Relaxed structures from a DFT study of Rh(C2H4)Cl2 adsorbed on Rh(111)

They can include metastable forms and reference structures, such as a clean host or a free molecule. Learned potentials proposed many of the starting structures, and made any amorphous part.

A slab (C2Cl2H4Rh65), relaxed in rev-vdW-DF2 with the first 32 atoms held:
73
Lattice="10.7803 0 0 -5.3901 9.336 0 0 0 25" pbc="T T F"
Rh 0 1.556 6
Rh 2.695 1.556 6
Rh 5.39 1.556 6
Rh 8.085 1.556 6
Rh -1.347 3.89 6
Rh 1.347 3.89 6
Rh 4.043 3.89 6
Rh 6.738 3.89 6
Rh -2.695 6.224 6
Rh 0 6.224 6
Rh 2.695 6.224 6
Rh 5.39 6.224 6
Rh -4.043 8.558 6
Rh -1.348 8.558 6
Rh 1.348 8.558 6
Rh 4.043 8.558 6
Rh 1.347 0.778 8.2
Rh 4.043 0.778 8.2
Rh 6.738 0.778 8.2
Rh 9.433 0.778 8.2
Rh 0 3.112 8.2
Rh 2.695 3.112 8.2
Rh 5.39 3.112 8.2
Rh 8.085 3.112 8.2
Rh -1.347 5.446 8.2
Rh 1.347 5.446 8.2
Rh 4.043 5.446 8.2
Rh 6.738 5.446 8.2
Rh -2.695 7.78 8.2
Rh 0 7.78 8.2
Rh 2.695 7.78 8.2
Rh 5.39 7.78 8.2
Rh -0.006 0.017 10.375
Rh 2.688 0.021 10.386
Rh 5.38 0.005 10.362
Rh 8.08 0.008 10.36
Rh -1.349 2.349 10.385
Rh 1.34 2.342 10.373
Rh 4.025 2.333 10.38
Rh 6.73 2.338 10.362
Rh -2.694 4.669 10.379
Rh -0.008 4.659 10.388
Rh 2.691 4.672 10.357
Rh 5.382 4.667 10.362
Rh -4.046 7.011 10.361
Rh -1.354 7.006 10.365
Rh 1.338 7.002 10.362
Rh 4.034 7.007 10.36
Rh 8.059 1.544 12.52
Rh 5.397 1.558 12.527
Rh 4.031 3.91 12.523
Rh 6.697 3.899 12.527
Rh 0 6.25 12.527
Rh 2.681 6.229 12.528
Rh 5.371 6.233 12.527
Rh -2.723 6.255 12.529
Rh -4.06 8.548 12.523
Rh -1.345 8.552 12.528
Rh 1.343 8.561 12.528
Rh 4.03 8.558 12.526
Rh -0.02 1.532 12.557
Rh 2.707 1.554 12.598
Rh -1.377 3.913 12.6
Rh 1.338 3.91 12.554
Rh 0.271 2.877 14.814
Cl 2.359 1.861 14.889
Cl -1.712 4.11 14.924
H -0.048 0.316 15.657
H 9.11 1.199 15.677
C -0.602 1.225 15.905
C -0.088 2.147 16.826
H 0.876 1.967 17.308
H -0.751 2.851 17.334

A slab (C2Cl2H4Rh65), relaxed in rev-vdW-DF2 with the first 32 atoms held:
73
Lattice="10.7803 0 0 -5.3901 9.336 0 0 0 25" pbc="T T F"
Rh 0 1.556 6
Rh 2.695 1.556 6
Rh 5.39 1.556 6
Rh 8.085 1.556 6
Rh -1.347 3.89 6
Rh 1.347 3.89 6
Rh 4.043 3.89 6
Rh 6.738 3.89 6
Rh -2.695 6.224 6
Rh 0 6.224 6
Rh 2.695 6.224 6
Rh 5.39 6.224 6
Rh -4.043 8.558 6
Rh -1.348 8.558 6
Rh 1.348 8.558 6
Rh 4.043 8.558 6
Rh 1.347 0.778 8.2
Rh 4.043 0.778 8.2
Rh 6.738 0.778 8.2
Rh 9.433 0.778 8.2
Rh 0 3.112 8.2
Rh 2.695 3.112 8.2
Rh 5.39 3.112 8.2
Rh 8.085 3.112 8.2
Rh -1.347 5.446 8.2
Rh 1.347 5.446 8.2
Rh 4.043 5.446 8.2
Rh 6.738 5.446 8.2
Rh -2.695 7.78 8.2
Rh 0 7.78 8.2
Rh 2.695 7.78 8.2
Rh 5.39 7.78 8.2
Rh 10.775 0.002 10.364
Rh -1.33 2.325 10.391
Rh 1.343 2.335 10.37
Rh 4.03 2.341 10.376
Rh 6.74 2.337 10.356
Rh -2.696 4.67 10.363
Rh 0 4.668 10.362
Rh 2.692 4.671 10.37
Rh 5.389 4.676 10.364
Rh -1.349 7.002 10.363
Rh 1.365 6.991 10.391
Rh 4.038 7.006 10.364
Rh 6.717 7.014 10.418
Rh -2.702 9.334 10.364
Rh -0.001 9.332 10.356
Rh 2.698 9.334 10.361
Rh 2.727 1.567 12.529
Rh 5.394 1.554 12.525
Rh 8.057 1.566 12.527
Rh -1.353 3.903 12.534
Rh 1.335 3.898 12.529
Rh 4.049 3.857 12.529
Rh 6.753 3.876 12.524
Rh -2.671 6.21 12.543
Rh -0.013 6.223 12.534
Rh -1.328 8.552 12.524
Rh 1.326 8.578 12.527
Rh 3.986 8.591 12.53
Rh -0.032 1.585 12.578
Rh 2.654 6.237 12.578
Rh 5.426 6.216 12.565
Rh -4.018 8.531 12.565
Cl 0.972 0.595 14.611
Cl 4.017 5.863 14.61
Rh 5.16 7.915 14.745
H 8.972 0.564 15.696
H 2.652 8.307 15.683
C 3.588 8.827 15.907
C 4.528 8.272 16.786
H 4.338 7.308 17.264
H 5.274 8.905 17.272

A slab (C2Cl2H4Rh65), relaxed in rev-vdW-DF2 with the first 32 atoms held:
73
Lattice="10.7803 0 0 -5.3901 9.336 0 0 0 25" pbc="T T F"
Rh 0 1.556 6
Rh 2.695 1.556 6
Rh 5.39 1.556 6
Rh 8.085 1.556 6
Rh -1.347 3.89 6
Rh 1.347 3.89 6
Rh 4.043 3.89 6
Rh 6.738 3.89 6
Rh -2.695 6.224 6
Rh 0 6.224 6
Rh 2.695 6.224 6
Rh 5.39 6.224 6
Rh -4.043 8.558 6
Rh -1.348 8.558 6
Rh 1.348 8.558 6
Rh 4.043 8.558 6
Rh 1.347 0.778 8.2
Rh 4.043 0.778 8.2
Rh 6.738 0.778 8.2
Rh 9.433 0.778 8.2
Rh 0 3.112 8.2
Rh 2.695 3.112 8.2
Rh 5.39 3.112 8.2
Rh 8.085 3.112 8.2
Rh -1.347 5.446 8.2
Rh 1.347 5.446 8.2
Rh 4.043 5.446 8.2
Rh 6.738 5.446 8.2
Rh -2.695 7.78 8.2
Rh 0 7.78 8.2
Rh 2.695 7.78 8.2
Rh 5.39 7.78 8.2
Rh 1.355 7.01 10.345
Rh 0.003 0.006 10.367
Rh 2.69 0.001 10.375
Rh 8.074 0.005 10.359
Rh 4.029 2.334 10.366
Rh 6.724 2.334 10.36
Rh -1.355 2.35 10.373
Rh 1.34 2.351 10.385
Rh -2.699 4.685 10.381
Rh -0.003 4.676 10.367
Rh 2.674 4.662 10.39
Rh 5.378 4.67 10.365
Rh -4.039 7.002 10.375
Rh -1.347 7.002 10.361
Rh 4.035 7.001 10.362
Rh -0.026 9.325 10.4
Rh -0.031 1.552 12.526
Rh 2.685 1.564 12.531
Rh 5.384 1.561 12.532
Rh 8.069 1.555 12.525
Rh 4.043 3.892 12.53
Rh 6.704 3.88 12.526
Rh 0.021 6.24 12.515
Rh 2.691 6.24 12.527
Rh 5.361 6.224 12.528
Rh -4.097 8.578 12.531
Rh 1.351 8.559 12.527
Rh 4.023 8.562 12.528
Rh -1.383 3.877 12.55
Rh 1.344 3.889 12.623
Rh -2.709 6.185 12.572
Rh -1.35 8.571 12.587
Cl -2.218 7.55 14.643
Rh -1.063 5.455 14.699
Cl 0.747 4.003 14.906
H 8.452 3.276 15.743
H 7.278 4.701 15.671
C -2.501 4.34 15.92
C -1.667 5.069 16.771
H -2.003 6.014 17.203
H -0.833 4.583 17.282

A slab (C2Cl2H4Rh65), relaxed in rev-vdW-DF2 with the first 32 atoms held:
73
Lattice="10.7803 0 0 -5.3901 9.336 0 0 0 25" pbc="T T F"
Rh 0 1.556 6
Rh 2.695 1.556 6
Rh 5.39 1.556 6
Rh 8.085 1.556 6
Rh -1.347 3.89 6
Rh 1.347 3.89 6
Rh 4.043 3.89 6
Rh 6.738 3.89 6
Rh -2.695 6.224 6
Rh 0 6.224 6
Rh 2.695 6.224 6
Rh 5.39 6.224 6
Rh -4.043 8.558 6
Rh -1.348 8.558 6
Rh 1.348 8.558 6
Rh 4.043 8.558 6
Rh 1.347 0.778 8.2
Rh 4.043 0.778 8.2
Rh 6.738 0.778 8.2
Rh 9.433 0.778 8.2
Rh 0 3.112 8.2
Rh 2.695 3.112 8.2
Rh 5.39 3.112 8.2
Rh 8.085 3.112 8.2
Rh -1.347 5.446 8.2
Rh 1.347 5.446 8.2
Rh 4.043 5.446 8.2
Rh 6.738 5.446 8.2
Rh -2.695 7.78 8.2
Rh 0 7.78 8.2
Rh 2.695 7.78 8.2
Rh 5.39 7.78 8.2
Rh -0.004 0.011 10.364
Rh 2.693 0.028 10.392
Rh 5.386 0.01 10.364
Rh 8.081 0.028 10.395
Rh 1.342 2.337 10.363
Rh 4.035 2.339 10.368
Rh 6.733 2.338 10.37
Rh 9.428 2.336 10.361
Rh -0.004 4.65 10.419
Rh -2.692 4.67 10.364
Rh 2.685 4.671 10.366
Rh 5.388 4.661 10.372
Rh -4.044 7.011 10.355
Rh -1.35 7.009 10.363
Rh 1.341 7.011 10.362
Rh 4.034 7.01 10.356
Rh -0.006 1.504 12.531
Rh 5.381 1.554 12.528
Rh 4.061 3.923 12.527
Rh 6.702 3.925 12.53
Rh 5.383 6.24 12.524
Rh -2.706 6.257 12.525
Rh -0.008 6.263 12.542
Rh 2.692 6.255 12.524
Rh -4.053 8.545 12.525
Rh 4.043 8.546 12.525
Rh -1.347 8.559 12.531
Rh 1.337 8.559 12.532
Rh 2.699 1.531 12.58
Rh 8.067 1.533 12.573
Rh -1.347 3.932 12.561
Rh 1.327 3.931 12.567
Cl 2.318 2.886 14.616
Cl 8.395 2.912 14.615
Rh -0.03 2.874 14.744
H 0.869 0.5 15.694
H 9.805 0.521 15.689
C -0.048 1.057 15.909
C -0.037 2.15 16.785
H -0.96 2.487 17.263
H 0.891 2.465 17.267

A slab (C2Cl2H4Rh65), relaxed in rev-vdW-DF2 with the first 32 atoms held:
73
Lattice="10.7803 0 0 -5.3901 9.336 0 0 0 25" pbc="T T F"
Rh 0 1.556 6
Rh 2.695 1.556 6
Rh 5.39 1.556 6
Rh 8.085 1.556 6
Rh -1.347 3.89 6
Rh 1.347 3.89 6
Rh 4.043 3.89 6
Rh 6.738 3.89 6
Rh -2.695 6.224 6
Rh 0 6.224 6
Rh 2.695 6.224 6
Rh 5.39 6.224 6
Rh -4.043 8.558 6
Rh -1.348 8.558 6
Rh 1.348 8.558 6
Rh 4.043 8.558 6
Rh 1.347 0.778 8.2
Rh 4.043 0.778 8.2
Rh 6.738 0.778 8.2
Rh 9.433 0.778 8.2
Rh 0 3.112 8.2
Rh 2.695 3.112 8.2
Rh 5.39 3.112 8.2
Rh 8.085 3.112 8.2
Rh -1.347 5.446 8.2
Rh 1.347 5.446 8.2
Rh 4.043 5.446 8.2
Rh 6.738 5.446 8.2
Rh -2.695 7.78 8.2
Rh 0 7.78 8.2
Rh 2.695 7.78 8.2
Rh 5.39 7.78 8.2
Rh 5.381 0.004 10.358
Rh 1.351 2.337 10.364
Rh 4.047 2.332 10.384
Rh 6.72 2.332 10.394
Rh 9.418 2.339 10.361
Rh -0.005 4.678 10.37
Rh 2.692 4.672 10.371
Rh 5.388 4.666 10.364
Rh 8.077 4.678 10.379
Rh -1.35 6.988 10.384
Rh 1.339 7.005 10.357
Rh 4.024 6.989 10.398
Rh 6.737 6.992 10.376
Rh -2.685 9.321 10.368
Rh 2.685 9.335 10.365
Rh 5.386 9.324 10.358
Rh -0.009 1.548 12.523
Rh 2.666 1.553 12.524
Rh 8.1 1.56 12.529
Rh -1.357 3.871 12.519
Rh 1.334 3.851 12.523
Rh 4.037 3.894 12.528
Rh 6.731 3.901 12.531
Rh 5.383 6.223 12.532
Rh -4.065 8.566 12.519
Rh -1.376 8.568 12.529
Rh 1.362 8.589 12.505
Rh 4.046 8.573 12.529
Rh 5.384 1.572 12.622
Rh -0.031 6.237 12.563
Rh 2.705 6.231 12.588
Rh -2.705 6.227 12.669
Cl 1.428 6.039 14.678
Rh 0.133 8.04 14.675
C -2.456 6.317 14.779
Cl 5.208 1.007 14.944
H -3.533 6.3 15.026
H -1.961 5.386 15.09
C -1.792 7.538 15.246
H -2.436 8.428 15.267
H -1.228 7.421 16.216
